Relaxed surfaces of SrSi7N10 (Pc)

Miller indices refer to the conventional cell with roughly a = 6.8 Å, b = 6.7 Å, c = 9.6 Å, beta = 106.2°. A slab's termination, or an adsorbate's site, needn't be the most stable one. Unless it was free, the lattice is the bulk crystal's, which may come from another functional.

A (100) slab (40 N, 28 Si and 4 Sr atoms), relaxed in r2SCAN+rVV10 with the first 22 atoms held:
72
Lattice="6.715 0 0 0 9.5936 0 0 0 28.5065" pbc="T T F"
Si 2.451 3.008 12.402
Si 4.264 7.805 12.402
N 2.786 4.698 12.656
N 3.929 9.495 12.656
N 5.669 4.713 12.933
N 1.046 9.51 12.933
Si 2.525 0.322 13.605
Si 4.19 5.118 13.605
N 2.568 2.084 13.856
N 4.147 6.88 13.856
Sr 6.351 1.924 14.253
Sr 0.364 6.721 14.253
N 3.888 4.311 15.11
N 2.827 9.107 15.11
Si 2.652 3.078 15.303
Si 4.063 7.875 15.303
N 1.113 3.683 15.596
N 5.602 8.48 15.596
Si 2.554 0.459 16.531
N 3.349 1.97 16.47
Si 4.161 5.256 16.531
N 3.366 6.767 16.47
N 3.849 2.508 8.455
Sr 0.986 4.65 8.457
N 2.758 7.119 8.509
Si 2.686 1.518 9.053
N 1.115 1.976 9.062
N 5.649 6.405 9.117
Si 4.019 6.291 9.192
Si 4.183 3.358 9.848
Si 2.491 8.174 9.794
N 3.266 0.11 9.874
N 3.328 4.851 9.892
N 5.846 3.589 10.161
N 0.868 8.363 10.188
Si 0.12 2.163 10.378
Si 6.557 6.997 10.383
N 5.908 0.864 11.017
N 0.81 5.649 10.973
Si 4.208 0.788 11.186
Si 2.501 5.6 11.229
N 3.22 7.173 11.17
N 3.584 2.401 11.252
Si 6.54 4.328 11.592
Si 0.171 9.136 11.579
N 0.868 2.951 11.793
N 5.842 7.747 11.797
N 0.863 0.709 16.649
N 5.859 5.502 16.664
Si 0.212 4.133 16.893
Si 6.507 8.915 16.9
N 0.765 7.598 17.518
N 5.952 2.836 17.575
Si 4.24 2.695 17.747
Si 2.47 7.529 17.786
N 3.648 4.3 17.88
N 3.075 9.129 17.877
Si 0.142 1.424 18.083
Si 6.582 6.257 18.111
N 5.723 0.161 18.195
N 0.967 4.917 18.273
Si 2.519 4.944 19.041
Si 4.245 0.106 19.051
N 2.866 6.623 19.222
N 3.916 1.841 19.258
N 0.986 1.853 19.462
N 5.655 6.301 19.514
Si 2.435 2.471 19.843
Si 4.345 7.242 19.849
Sr 6.197 3.873 20.178
N 2.522 4.004 20.449
N 4.261 8.759 20.414

A (010) slab (40 N, 28 Si and 4 Sr atoms), relaxed in r2SCAN+rVV10:
72
Lattice="6.8242 0 0 -2.6765 9.2127 0 0 0 30.4071" pbc="T T F"
N 0.55 9.178 7.719
Sr 0.237 0.076 8.318
Si 3.445 1.236 8.799
Si 0.588 7.975 8.891
N 1.983 1.886 9.276
N 2.027 7.287 9.319
N 4.946 1.454 9.479
N -0.863 7.818 9.683
Si 2.624 7.617 10.834
Si 1.757 2.056 10.922
Si 5.728 1.352 10.965
N 3.783 8.922 10.995
Si -1.372 8.386 11.174
N 0.133 2.518 11.314
Si 2.3 4.901 11.348
N 3.403 6.124 11.357
N 2.783 3.334 11.563
N 2.111 0.594 11.818
N 0.766 5.176 11.886
N 1.445 7.93 12.085
N 4.707 1.487 12.384
Si -0.045 3.735 12.543
N -1.202 7.196 12.466
Si 3.559 0.229 12.68
Si 4.02 3.028 12.743
N 5.142 4.332 12.687
Si 4.451 5.967 12.748
Si 0.425 6.681 12.672
N 0.442 3.286 14.085
N 3.657 6.142 14.208
N 3.359 2.883 14.294
N 0.649 6.44 14.343
N 3.347 0.061 14.391
Sr -2.657 9.151 14.807
Si 1.805 3.24 15.023
Si 2.234 6.107 15.066
Si 3.573 1.501 15.341
Si 0.467 7.847 15.384
Sr -1.319 4.545 15.6
N 2.009 4.668 16.016
N 1.987 1.834 16.064
N 2.021 7.489 16.113
N 4.996 1.535 16.199
N -0.896 7.892 16.322
Si 5.789 1.361 17.659
Si 1.763 2.075 17.735
Si 2.221 4.835 17.728
Si 2.682 7.634 17.664
N 3.803 8.939 17.72
N 0.136 2.59 17.941
Si -1.384 8.342 17.864
N 3.369 6.093 18.023
N 2.784 3.324 18.322
N 2.105 0.57 18.521
N 0.773 5.2 18.589
N 1.444 7.94 18.844
Si 3.639 0.294 19.059
N 4.742 1.518 19.05
N -1.206 7.124 19.093
Si -0.034 3.779 19.233
N 5.121 4.316 19.412
Si 4.389 5.958 19.442
Si 0.419 6.662 19.485
Si 3.962 3.01 19.573
N 0.475 3.211 20.724
N 3.608 6.06 20.928
N 3.365 2.681 21.088
N 0.645 6.493 21.131
Si 1.927 3.369 21.516
Si 2.107 5.843 21.608
Sr -1.101 4.682 22.089
N 1.888 4.572 22.688

A (100) slab (40 N, 28 Si and 4 Sr atoms), relaxed in r2SCAN+rVV10 with the first 26 atoms held:
72
Lattice="6.715 0 0 0 9.5936 0 0 0 27.6497" pbc="T T F"
Si 2.451 1.104 11.546
Si 4.264 5.901 11.546
N 2.786 2.794 11.799
N 3.929 7.591 11.799
N 5.669 2.809 12.077
N 1.046 7.606 12.077
Si 4.19 3.215 12.748
Si 2.525 8.011 12.748
N 2.568 0.18 12.999
N 4.147 4.977 12.999
Sr 6.351 0.02 13.396
Sr 0.364 4.817 13.396
N 3.888 2.407 14.253
N 2.827 7.204 14.253
Si 2.652 1.174 14.446
Si 4.063 5.971 14.446
N 1.113 1.779 14.739
N 5.602 6.576 14.739
N 3.349 0.066 15.613
N 3.366 4.863 15.613
Si 4.161 3.352 15.674
Si 2.554 8.149 15.674
N 5.846 3.59 15.814
N 0.869 8.387 15.814
Si 0.18 2.197 16.044
Si 6.535 6.994 16.044
N 3.782 0.602 7.639
N 2.933 5.399 7.639
Si 4.052 4.343 8.206
Si 2.663 9.14 8.206
N 5.647 4.572 8.262
N 1.068 9.369 8.262
Si 4.173 1.481 9.016
Si 2.542 6.277 9.016
N 3.397 3.006 9.061
N 3.318 7.803 9.061
N 5.822 1.652 9.336
N 0.893 6.449 9.336
Si 0.123 0.273 9.518
Si 6.592 5.07 9.518
N 0.792 3.771 10.208
N 5.923 8.568 10.208
N 3.595 0.507 10.431
Si 2.478 3.708 10.359
N 3.12 5.304 10.431
Si 4.237 8.505 10.359
Si 6.544 2.427 10.709
Si 0.171 7.224 10.709
N 0.873 1.047 10.946
N 5.842 5.844 10.946
N 5.923 0.918 16.761
N 0.792 5.715 16.761
Si 4.185 0.795 16.929
Si 2.53 5.592 16.929
N 3.657 2.421 17.066
N 3.058 7.218 17.066
Si 6.573 4.332 17.224
Si 0.142 9.129 17.224
N 0.944 2.999 17.408
N 5.771 7.796 17.408
Si 2.48 2.999 18.203
Si 4.235 7.796 18.203
N 2.823 4.716 18.418
N 3.892 9.513 18.418
N 5.749 4.546 18.681
N 0.966 9.343 18.681
Si 2.419 0.405 19.268
Sr 6.257 1.977 19.338
Si 4.296 5.201 19.268
Sr 0.458 6.774 19.338
N 2.343 2.051 19.582
N 4.372 6.848 19.582

A (011) slab (40 N, 28 Si and 4 Sr atoms), relaxed in r2SCAN+rVV10 with the first 24 atoms held:
72
Lattice="6.8242 0 0 -2.6765 11.4002 0 0 0 25.8439" pbc="T T F"
N 4.12 0.776 10.832
N 3.651 9.536 11.447
Si 5.747 3.547 11.501
N 2.134 2.428 11.705
Sr -1.346 7.445 11.668
N 0.633 9.668 11.763
Si 1.77 4.083 11.927
N 2.016 7.265 12.062
Si 2.236 8.994 12.131
Si 3.579 1.637 12.215
N 0.143 4.335 12.449
N 4.718 2.832 12.717
N 2.782 4.804 13.126
Si 0.465 10.183 13.436
N 3.354 0.516 13.501
Si 2.241 6.384 13.523
Sr -0.008 0.196 13.793
N 2.038 9.487 13.797
Si 4.003 3.889 13.902
Si -0.016 4.607 14.177
N -0.904 9.664 14.212
N 0.796 6.14 14.432
N 3.38 7.228 14.507
N 5.141 5.003 14.569
N 2.809 8.76 7.573
N 3.571 4.436 8.038
N 4.695 1.92 8.24
Si 3.3 2.817 8.3
Si 2.347 10.105 8.357
Sr -0.258 3.985 8.455
Si 3.911 7.951 8.507
N 1.803 2.291 8.784
N 0.799 10.086 9.013
Si -0.032 8.606 9.087
N 3.378 11.164 9.117
N -1.67 8.953 9.222
Si 5.284 1.252 9.636
Si 3.629 5.04 9.605
N 3.421 6.812 9.622
N 0.485 7.192 9.657
Si -2.406 10.301 10.196
Si 1.321 1.764 10.306
N 2.024 4.913 10.438
N -0.37 2.221 10.507
N 5.025 4.659 10.467
Si 1.871 6.616 10.452
N 1.488 0.022 10.593
Si 0.424 10.866 10.567
N 3.392 2.837 15.042
N 0.488 3.197 14.974
Si 3.667 1.134 15.121
Si 2.674 8.681 15.166
Si 4.407 6.262 15.594
N 5.112 0.674 15.745
Si -1.43 9.105 15.729
Si 1.848 2.73 15.86
N 2.146 0.975 15.958
Si 0.416 6.845 16.016
N -1.207 7.413 15.962
N 3.784 9.693 15.962
N 1.379 8.285 16.229
N 3.609 5.501 16.84
Si 3.055 11.087 17.003
Sr 5.811 3.174 17.081
N -0.671 9.869 17.133
Si 1.499 0.097 17.201
Si 2.109 4.972 17.25
N 0.651 5.75 17.252
Si 0.942 9.497 17.318
N 1.861 3.337 17.434
N 0.094 0.618 17.782
N 1.912 10.502 18.083

A (001) slab (40 N, 28 Si and 4 Sr atoms), relaxed in r2SCAN+rVV10 with the first 38 atoms held:
72
Lattice="6.715 0 0 0 6.8242 0 0 0 33.5611" pbc="T T F"
N 4.147 0.994 12.042
Sr 0.364 1.331 12.306
N 0.789 4.693 12.393
Si 2.488 4.917 12.541
N 3.366 3.472 12.88
Si 4.19 0.261 13.664
Si 6.541 4.913 13.831
N 2.786 6.057 13.803
N 5.669 6.327 13.866
N 5.846 3.309 14.159
Si 4.161 3.109 14.349
N 3.888 1.481 14.86
N 0.882 4.714 15.211
Si 2.451 5.342 15.355
N 1.113 1.773 15.598
Si 0.18 3.142 15.561
N 3.617 4.12 15.638
Si 2.652 1.322 16.097
N 2.568 6.479 16.648
Sr 6.351 6.816 16.913
N 5.926 3.354 16.999
Si 4.227 3.579 17.148
N 3.349 2.134 17.486
Si 2.525 5.747 18.271
Si 0.174 3.575 18.437
N 3.929 4.718 18.409
N 1.046 4.989 18.472
N 0.869 1.971 18.765
Si 2.554 1.77 18.955
N 2.827 0.143 19.466
N 5.833 3.376 19.817
Si 4.264 4.003 19.962
N 5.602 0.434 20.204
Si 6.535 1.803 20.167
N 3.098 2.782 20.244
Si 4.063 6.808 20.703
N 4.147 5.141 21.255
N 0.789 2.016 21.606
N 5.986 6.423 7.691
Si 4.473 6.076 8.222
N 3.622 4.686 8.301
Sr 5.796 2.507 8.468
Si 0.168 6.268 9.125
N 3.895 0.569 9.218
Si 2.446 1.552 9.156
N 0.99 0.857 9.544
N 0.88 4.662 9.474
Si 2.602 4.433 9.637
N 2.843 2.828 10.265
N 5.79 6.01 10.535
Si 4.233 6.649 10.788
Si 6.57 4.504 10.936
N 5.611 3.119 10.957
N 3.062 5.441 11.017
Si 4.065 2.67 11.51
Sr 0.329 5.374 21.376
Si 2.508 2.232 21.783
N 3.416 0.806 22.093
N 5.691 3.704 22.912
Si 4.182 4.401 22.866
N 2.803 3.363 23.029
Si 6.553 2.323 23.066
N 5.845 0.695 23.463
Si 4.132 0.48 23.656
N 3.82 5.651 24.008
N 0.922 2.098 24.439
Si 0.389 0.52 24.588
Si 2.546 2.663 24.699
N 3.517 1.332 24.943
Si 2.564 5.297 25.101
N 1.103 6.013 25.082
N 2.72 3.856 25.856
